Relaxed structures from a DFT study of TiCpCl2 adsorbed on Al-terminated γ-TiAl(110)

They can include metastable forms and reference structures, such as a clean host or a free molecule. Learned potentials proposed many of the starting structures, and made any amorphous part.

A slab (Al48C5Cl2H5Ti37, net moment 0.3 μB), relaxed in rev-vdW-DF2 with the first 48 atoms held:
97
Lattice="12.1905 0 0 -4.0635 11.2331 0 0 0 27.5" pbc="T T F"
Al 0 1.404 6
Al 4.064 1.404 6
Al 8.127 1.404 6
Al 0 4.212 6
Al 4.064 4.212 6
Al 8.127 4.212 6
Al 0 7.021 6
Al 4.064 7.021 6
Al 8.127 7.021 6
Al 0 9.829 6
Al 4.064 9.829 6
Al 8.127 9.829 6
Ti 2.032 0 7.404
Ti 6.095 0 7.404
Ti 10.159 0 7.404
Ti 2.032 2.808 7.404
Ti 6.095 2.808 7.404
Ti 10.159 2.808 7.404
Ti -2.032 5.617 7.404
Ti 2.032 5.617 7.404
Ti 6.095 5.617 7.404
Ti -2.032 8.425 7.404
Ti 2.032 8.425 7.404
Ti 6.095 8.425 7.404
Al 0 1.404 8.808
Al 4.064 1.404 8.808
Al 8.127 1.404 8.808
Al 0 4.212 8.808
Al 4.064 4.212 8.808
Al 8.127 4.212 8.808
Al 0 7.021 8.808
Al 4.064 7.021 8.808
Al 8.127 7.021 8.808
Al 0 9.829 8.808
Al 4.064 9.829 8.808
Al 8.127 9.829 8.808
Ti 2.032 0 10.212
Ti 6.095 0 10.212
Ti 10.159 0 10.212
Ti 2.032 2.808 10.212
Ti 6.095 2.808 10.212
Ti 10.159 2.808 10.212
Ti -2.032 5.617 10.212
Ti 2.032 5.617 10.212
Ti 6.095 5.617 10.212
Ti -2.032 8.425 10.212
Ti 2.032 8.425 10.212
Ti 6.095 8.425 10.212
Al 0.005 1.414 11.637
Al 4.058 1.4 11.624
Al 8.124 1.407 11.635
Al 0.014 4.226 11.638
Al 4.058 4.223 11.637
Al 8.119 4.202 11.626
Al 0.013 7.008 11.637
Al 4.058 7.01 11.636
Al 8.12 7.032 11.626
Al 0.001 9.816 11.637
Al 4.06 9.833 11.622
Al 8.126 9.831 11.635
Ti 2.03 0 13.042
Ti 10.16 0.009 13.038
Ti 6.066 2.811 13.048
Ti 6.124 5.617 13.029
Ti 10.083 5.618 13.031
Ti 6.067 8.425 13.047
Ti 2.026 11.225 13.035
Ti 2.042 2.829 13.062
Ti 10.162 2.828 13.056
Ti -2.033 8.41 13.058
Ti 2.046 8.401 13.06
Ti 2.081 5.617 13.162
Al 4.069 1.376 14.335
Al 4.071 9.86 14.333
Al 0.002 1.411 14.363
Al 8.116 1.416 14.351
Al -0.018 4.219 14.357
Al 8.099 4.205 14.377
Al -0.019 7.019 14.355
Al 8.098 7.03 14.377
Al -0.001 9.815 14.361
Al 8.117 9.826 14.355
Al 4.138 4.212 14.491
Al 4.141 7.021 14.488
Ti 1.94 5.629 16.101
H -0.964 6.973 16.63
H -0.955 4.28 16.652
Cl 3.699 3.966 16.753
Cl 3.715 7.275 16.751
C -0.177 4.916 17.079
C -0.18 6.35 17.065
C 0.871 4.494 17.93
C 0.867 6.793 17.907
H 1.147 3.463 18.131
H 1.139 7.829 18.087
C 1.525 5.65 18.431
H 2.399 5.658 19.077

A slab (Al48C5Cl2H5Ti37, net moment 0.5 μB), relaxed in rev-vdW-DF2 with the first 48 atoms held:
97
Lattice="12.1905 0 0 -4.0635 11.2331 0 0 0 27.5" pbc="T T F"
Al 0 1.404 6
Al 4.064 1.404 6
Al 8.127 1.404 6
Al 0 4.212 6
Al 4.064 4.212 6
Al 8.127 4.212 6
Al 0 7.021 6
Al 4.064 7.021 6
Al 8.127 7.021 6
Al 0 9.829 6
Al 4.064 9.829 6
Al 8.127 9.829 6
Ti 2.032 0 7.404
Ti 6.095 0 7.404
Ti 10.159 0 7.404
Ti 2.032 2.808 7.404
Ti 6.095 2.808 7.404
Ti 10.159 2.808 7.404
Ti -2.032 5.617 7.404
Ti 2.032 5.617 7.404
Ti 6.095 5.617 7.404
Ti -2.032 8.425 7.404
Ti 2.032 8.425 7.404
Ti 6.095 8.425 7.404
Al 0 1.404 8.808
Al 4.064 1.404 8.808
Al 8.127 1.404 8.808
Al 0 4.212 8.808
Al 4.064 4.212 8.808
Al 8.127 4.212 8.808
Al 0 7.021 8.808
Al 4.064 7.021 8.808
Al 8.127 7.021 8.808
Al 0 9.829 8.808
Al 4.064 9.829 8.808
Al 8.127 9.829 8.808
Ti 2.032 0 10.212
Ti 6.095 0 10.212
Ti 10.159 0 10.212
Ti 2.032 2.808 10.212
Ti 6.095 2.808 10.212
Ti 10.159 2.808 10.212
Ti -2.032 5.617 10.212
Ti 2.032 5.617 10.212
Ti 6.095 5.617 10.212
Ti -2.032 8.425 10.212
Ti 2.032 8.425 10.212
Ti 6.095 8.425 10.212
Al 0.003 1.396 11.648
Al 4.062 1.399 11.646
Al 8.125 1.401 11.622
Al -0.002 4.204 11.627
Al 4.065 4.214 11.63
Al 8.127 4.212 11.622
Al -0.005 7.022 11.624
Al 4.061 7.025 11.643
Al 8.134 7.032 11.618
Al -0.008 9.847 11.641
Al 4.06 9.807 11.634
Al 8.138 9.852 11.642
Ti 6.113 2.806 13.037
Ti 10.134 2.795 13.036
Ti 6.12 5.632 13.027
Ti 10.144 5.623 13.01
Ti -2.027 8.466 13.041
Ti 2.079 11.216 13.035
Ti 6.038 11.216 13.039
Ti 2.042 0.028 13.139
Ti 2.039 2.799 13.067
Ti 2.021 5.606 13.051
Ti 1.974 8.429 13.073
Ti 6.149 8.444 13.07
Al -0.057 4.21 14.32
Al 4.116 4.232 14.326
Al 8.132 4.213 14.346
Al -0.026 6.997 14.345
Al 8.149 7.013 14.341
Al -0.063 1.4 14.382
Al 4.131 1.405 14.385
Al 8.121 1.399 14.374
Al 4.067 7.029 14.35
Al 4.057 9.801 14.385
Al 0.04 9.84 14.526
Al 8.089 9.848 14.522
Ti 2.028 0.204 16.12
H 2.044 3.288 16.119
C 2.025 2.472 16.838
Cl -0.307 9.715 16.794
Cl 8.472 9.671 16.782
H -0.173 2.148 17.164
H 4.201 2.109 17.244
C 3.159 1.845 17.417
C 0.857 1.861 17.37
C 1.278 0.885 18.317
C 2.686 0.873 18.345
H 0.625 0.24 18.896
H 3.304 0.216 18.949

A slab (Al48C5Cl2H5Ti37, net moment 0.3 μB), relaxed in rev-vdW-DF2 with the first 48 atoms held:
97
Lattice="12.1905 0 0 -4.0635 11.2331 0 0 0 27.5" pbc="T T F"
Al 0 1.404 6
Al 4.064 1.404 6
Al 8.127 1.404 6
Al 0 4.212 6
Al 4.064 4.212 6
Al 8.127 4.212 6
Al 0 7.021 6
Al 4.064 7.021 6
Al 8.127 7.021 6
Al 0 9.829 6
Al 4.064 9.829 6
Al 8.127 9.829 6
Ti 2.032 0 7.404
Ti 6.095 0 7.404
Ti 10.159 0 7.404
Ti 2.032 2.808 7.404
Ti 6.095 2.808 7.404
Ti 10.159 2.808 7.404
Ti -2.032 5.617 7.404
Ti 2.032 5.617 7.404
Ti 6.095 5.617 7.404
Ti -2.032 8.425 7.404
Ti 2.032 8.425 7.404
Ti 6.095 8.425 7.404
Al 0 1.404 8.808
Al 4.064 1.404 8.808
Al 8.127 1.404 8.808
Al 0 4.212 8.808
Al 4.064 4.212 8.808
Al 8.127 4.212 8.808
Al 0 7.021 8.808
Al 4.064 7.021 8.808
Al 8.127 7.021 8.808
Al 0 9.829 8.808
Al 4.064 9.829 8.808
Al 8.127 9.829 8.808
Ti 2.032 0 10.212
Ti 6.095 0 10.212
Ti 10.159 0 10.212
Ti 2.032 2.808 10.212
Ti 6.095 2.808 10.212
Ti 10.159 2.808 10.212
Ti -2.032 5.617 10.212
Ti 2.032 5.617 10.212
Ti 6.095 5.617 10.212
Ti -2.032 8.425 10.212
Ti 2.032 8.425 10.212
Ti 6.095 8.425 10.212
Al -0.008 1.416 11.627
Al 4.077 1.391 11.639
Al 8.121 1.394 11.636
Al -0.001 4.213 11.635
Al 4.064 4.198 11.637
Al 8.123 4.217 11.623
Al 0.005 7.031 11.637
Al 4.058 7.015 11.623
Al 8.124 7.023 11.635
Al 0.014 9.843 11.638
Al 4.058 9.838 11.637
Al 8.119 9.818 11.626
Ti 1.952 0.001 13.034
Ti 10.184 0 13.028
Ti 10.13 2.808 13.047
Ti -2.03 5.626 13.039
Ti 2.029 5.615 13.042
Ti 6.089 5.607 13.035
Ti 6.065 8.425 13.047
Ti 2.03 2.791 13.06
Ti 6.111 2.784 13.061
Ti -2.029 8.444 13.056
Ti 2.043 8.446 13.062
Ti 6.151 -0.001 13.164
Al 8.135 4.243 14.333
Al 4.069 6.991 14.334
Al 8.115 7.032 14.35
Al -0.03 1.412 14.378
Al 4.046 1.399 14.356
Al -0.011 4.208 14.355
Al 4.062 4.195 14.362
Al 0.002 7.028 14.363
Al -0.019 9.836 14.354
Al 8.097 9.82 14.376
Al 8.202 1.406 14.492
Al 4.14 9.825 14.491
Ti 1.942 11.23 16.104
H 3.104 1.339 16.645
H -0.959 9.88 16.639
Cl 7.771 1.651 16.756
Cl 3.71 9.575 16.754
C 3.884 0.709 17.077
C -0.178 10.508 17.073
C 4.931 1.14 17.925
C 0.868 10.074 17.919
H 5.204 2.174 18.119
H 1.144 9.04 18.109
C 1.524 11.223 18.436
H 2.398 11.222 19.081

A slab (Al48C5Cl2H5Ti37, net moment 0.5 μB), relaxed in rev-vdW-DF2 with the first 48 atoms held:
97
Lattice="12.1905 0 0 -4.0635 11.2331 0 0 0 27.5" pbc="T T F"
Al 0 1.404 6
Al 4.064 1.404 6
Al 8.127 1.404 6
Al 0 4.212 6
Al 4.064 4.212 6
Al 8.127 4.212 6
Al 0 7.021 6
Al 4.064 7.021 6
Al 8.127 7.021 6
Al 0 9.829 6
Al 4.064 9.829 6
Al 8.127 9.829 6
Ti 2.032 0 7.404
Ti 6.095 0 7.404
Ti 10.159 0 7.404
Ti 2.032 2.808 7.404
Ti 6.095 2.808 7.404
Ti 10.159 2.808 7.404
Ti -2.032 5.617 7.404
Ti 2.032 5.617 7.404
Ti 6.095 5.617 7.404
Ti -2.032 8.425 7.404
Ti 2.032 8.425 7.404
Ti 6.095 8.425 7.404
Al 0 1.404 8.808
Al 4.064 1.404 8.808
Al 8.127 1.404 8.808
Al 0 4.212 8.808
Al 4.064 4.212 8.808
Al 8.127 4.212 8.808
Al 0 7.021 8.808
Al 4.064 7.021 8.808
Al 8.127 7.021 8.808
Al 0 9.829 8.808
Al 4.064 9.829 8.808
Al 8.127 9.829 8.808
Ti 2.032 0 10.212
Ti 6.095 0 10.212
Ti 10.159 0 10.212
Ti 2.032 2.808 10.212
Ti 6.095 2.808 10.212
Ti 10.159 2.808 10.212
Ti -2.032 5.617 10.212
Ti 2.032 5.617 10.212
Ti 6.095 5.617 10.212
Ti -2.032 8.425 10.212
Ti 2.032 8.425 10.212
Ti 6.095 8.425 10.212
Al 0.005 1.404 11.623
Al 4.057 1.393 11.618
Al 8.13 1.4 11.643
Al 0.002 4.221 11.627
Al 4.064 4.213 11.622
Al 8.125 4.211 11.63
Al -0.003 7.028 11.649
Al 4.066 7.024 11.622
Al 8.128 7.027 11.646
Al -0.011 9.806 11.642
Al 8.135 9.811 11.641
Al 4.066 9.851 11.634
Ti 2.046 2.802 13.01
Ti 6.07 2.792 13.027
Ti 2.058 5.63 13.036
Ti 6.079 5.619 13.037
Ti 2.088 8.442 13.039
Ti 6.047 8.443 13.034
Ti -2.035 11.193 13.041
Ti 10.17 2.82 13.051
Ti 10.15 5.626 13.067
Ti -2.041 8.398 13.139
Ti 1.978 11.214 13.07
Ti 6.153 11.23 13.073
Al 0.025 1.429 14.342
Al 4.041 1.411 14.342
Al 8.124 1.397 14.35
Al 0.058 4.216 14.32
Al 4.059 4.212 14.346
Al 8.076 4.193 14.325
Al 0.062 7.023 14.382
Al 4.07 7.026 14.374
Al 8.059 7.022 14.386
Al 4.069 9.857 14.385
Al 0.038 9.809 14.524
Al 8.085 9.819 14.523
H 10.18 5.14 16.12
Ti -2.042 8.222 16.119
C -2.035 5.955 16.839
Cl -0.318 9.949 16.791
Cl 8.46 9.985 16.785
H 0.139 6.33 17.245
H 7.957 6.267 17.163
C -0.904 6.589 17.419
C 8.985 6.56 17.37
C 9.399 7.539 18.316
C -1.383 7.558 18.345
H -0.768 8.218 18.949
H 8.743 8.181 18.895
